Relaxed crystal structures

CaAl2SiN4 (I-42m), relaxed in r2SCAN:
{"group": "I-42m", "cell": {"a": 4.872, "c": 7.51}, "sites": [["Ca", "2a", 0, 0, 0], ["Al", "4d", 0, 0.5, 0.25], ["Si", "2b", 0, 0, 0.5], ["N", "8i", 0.2028, 0.2028, 0.3604]]}
